Relaxed crystal structures

PaNbO5 (Pbcm), relaxed in r2SCAN:
{"group": "Pbcm", "cell": {"a": 4.146, "b": 12.902, "c": 7.535}, "sites": [["Pa", "4d", -0.0126, 0.0247, 0.25], ["Nb", "4c", 0.0997, 0.25, 0], ["O", "4d", 0.488, 0.0258, 0.25], ["O", "4c", 0.5243, 0.25, 0], ["O", "4d", 1.0204, 0.2075, 0.25], ["O", "8e", 1.0201, 0.0988, 0.9579]]}

UNbO5 (Pbcm), relaxed in r2SCAN:
{"group": "Pbcm", "cell": {"a": 4.101, "b": 12.893, "c": 7.481}, "sites": [["U", "4d", 0.9891, 0.0215, 0.25], ["Nb", "4c", 0.0921, 0.25, 0], ["O", "4d", 0.4893, 0.0242, 0.25], ["O", "4c", 0.5223, 0.25, 0], ["O", "4d", 0.0144, 0.2068, 0.25], ["O", "8e", 0.0174, 0.0978, 0.9559]]}

Ca4Nb2O9 (P3c1), relaxed in r2SCAN:
{"group": "P3c1", "cell": {"a": 5.627, "c": 14.392}, "sites": [["Ca", "2a", 0, 0, 0.008], ["Ca", "2a", 0, 0, 0.2787], ["Ca", "2c", "2/3", "1/3", 0.1195], ["Ca", "2b", "1/3", "2/3", 0.4492], ["Nb", "2b", "1/3", "2/3", 0.1673], ["Nb", "2c", "2/3", "1/3", 0.3398], ["O", "6d", 0.6232, 0.9216, 0.0841], ["O", "6d", 0.4144, 0.0086, 0.2436], ["O", "6d", 0.3432, 0.2728, 0.4002]]}

NpNbO6 (R-3), relaxed in r2SCAN:
{"group": "R-3", "cell": {"a": 5.449, "c": 13.765}, "sites": [["Np", "3a", 0, 0, 0], ["Nb", "3b", 0, 0, 0.5], ["O", "18f", 0.664, 0.9058, 0.0839]]}

NpNbO6 (P-1), no spin, relaxed in r2SCAN:
{"group": "P-1", "cell": {"a": 5.613, "b": 5.757, "c": 11.185, "alpha": 58.41, "beta": 59.54, "gamma": 58.55}, "sites": [["Np", "1a", 0, 0, 0], ["Np", "1b", 0, 0, 0.5], ["Nb", "2i", 0.4935, 0.5153, 0.2541], ["O", "2i", -0.2527, 0.2412, 0.1084], ["O", "2i", 0.1908, -0.2921, 0.1578], ["O", "2i", 0.3127, 0.2318, -0.1164], ["O", "2i", -0.275, 0.3514, 0.593], ["O", "2i", 0.1893, -0.2105, 0.6568], ["O", "2i", 0.2837, 0.1712, 0.3774]]}

Sr5Nb4O15 (P321), relaxed in r2SCAN:
{"group": "P321", "cell": {"a": 5.662, "c": 11.544}, "sites": [["Sr", "1a", 0, 0, 0], ["Sr", "2d", "1/3", "2/3", 0.784], ["Sr", "2d", "1/3", "2/3", 0.4409], ["Nb", "2c", 0, 0, 0.3175], ["Nb", "2d", "1/3", "2/3", 0.1052], ["O", "3e", 0.4593, 0, 0], ["O", "6g", 0.1233, 0.7915, 0.1915], ["O", "6g", 0.8859, 0.2203, 0.3877]]}

PaNbO5 (C2/m), relaxed in r2SCAN:
{"group": "C2/m", "cell": {"a": 8.084, "b": 8.029, "c": 7.253, "beta": 105.71}, "sites": [["Pa", "4i", 0.3193, 0, 0.2855], ["Nb", "4i", 0.8268, 0, 0.2969], ["O", "4i", 0.2413, 0, 0.9664], ["O", "4i", 0.0766, 0, 0.3687], ["O", "4i", 0.6108, 0, 0.3805], ["O", "8j", 0.3239, 0.2534, 0.3019]]}

UNbO5 (C2/m), relaxed in r2SCAN:
{"group": "C2/m", "cell": {"a": 8.08, "b": 7.969, "c": 7.198, "beta": 105.79}, "sites": [["U", "4i", 0.3197, 0, 0.2893], ["Nb", "4i", 0.8263, 0, 0.295], ["O", "4i", 0.2423, 0, 0.9687], ["O", "4i", 0.0752, 0, 0.3665], ["O", "4i", 0.6112, 0, 0.3794], ["O", "8j", 0.3237, 0.2501, 0.3031]]}

NpNbO5 (C2/m), relaxed in r2SCAN:
{"group": "C2/m", "cell": {"a": 8.066, "b": 7.951, "c": 7.236, "beta": 105.86}, "sites": [["Np", "4i", 0.3212, 0, 0.2876], ["Nb", "4i", 0.8265, 0, 0.2965], ["O", "4i", 0.2411, 0, 0.9632], ["O", "4i", 0.0743, 0, 0.369], ["O", "4i", 0.6152, 0, 0.3779], ["O", "8j", 0.3251, 0.2429, 0.2987]]}

PaNbO5 (Pnma), no spin, relaxed in r2SCAN:
{"group": "Pnma", "cell": {"a": 7.64, "b": 8.008, "c": 6.503}, "sites": [["Pa", "4c", 0.1262, 0.25, 0.2934], ["Nb", "4c", 0.8678, 0.25, 0.7474], ["O", "4c", 0.1261, 0.25, 0.6694], ["O", "4c", 0.8412, 0.25, 0.4407], ["O", "4c", 0.4185, 0.25, 0.4601], ["O", "8d", 0.1263, 0.9966, 0.2773]]}

PaNbO5 (Pnma), relaxed in revTPSS:
{"group": "Pnma", "cell": {"a": 7.645, "b": 8.029, "c": 6.52}, "sites": [["Pa", "4c", 0.1355, 0.25, 0.295], ["Nb", "4c", 0.8867, 0.25, 0.7446], ["O", "4c", 0.1314, 0.25, 0.6659], ["O", "4c", 0.8506, 0.25, 0.4361], ["O", "4c", 0.428, 0.25, 0.4608], ["O", "8d", 0.1366, 0.9949, 0.2789]]}

UNbO5 (P21/c), relaxed in r2SCAN:
{"group": "P2_1/c", "cell": {"a": 5.66, "b": 5.66, "c": 14.154, "beta": 101.18}, "sites": [["U", "4e", 0.1803, 0.8711, 0.1066], ["Nb", "4e", 0.6741, 0.3754, 0.1026], ["O", "4e", 0.2564, 0.8712, 0.2654], ["O", "4e", 0.4237, 0.6084, 0.0656], ["O", "4e", 0.8887, 0.1396, 0.0593], ["O", "4e", 0.9266, 0.6211, 0.1011], ["O", "4e", 0.4278, 0.1226, 0.1016]]}

PuNbO5 (C2/m), relaxed in r2SCAN:
{"group": "C2/m", "cell": {"a": 8.061, "b": 7.938, "c": 7.245, "beta": 106.11}, "sites": [["Pu", "4i", 0.3217, 0, 0.2862], ["Nb", "4i", 0.8263, 0, 0.2978], ["O", "4i", 0.2434, 0, 0.9608], ["O", "4i", 0.0735, 0, 0.3698], ["O", "4i", 0.6177, 0, 0.3798], ["O", "8j", 0.3248, 0.2393, 0.2962]]}

PaNbO5 (Pnma), relaxed in r2SCAN:
{"group": "Pnma", "cell": {"a": 7.636, "b": 7.991, "c": 6.513}, "sites": [["Pa", "4c", 0.1357, 0.25, 0.2932], ["Nb", "4c", 0.8884, 0.25, 0.7444], ["O", "4c", 0.1314, 0.25, 0.6674], ["O", "4c", 0.8508, 0.25, 0.4376], ["O", "4c", 0.4276, 0.25, 0.462], ["O", "8d", 0.1361, 0.9956, 0.2779]]}
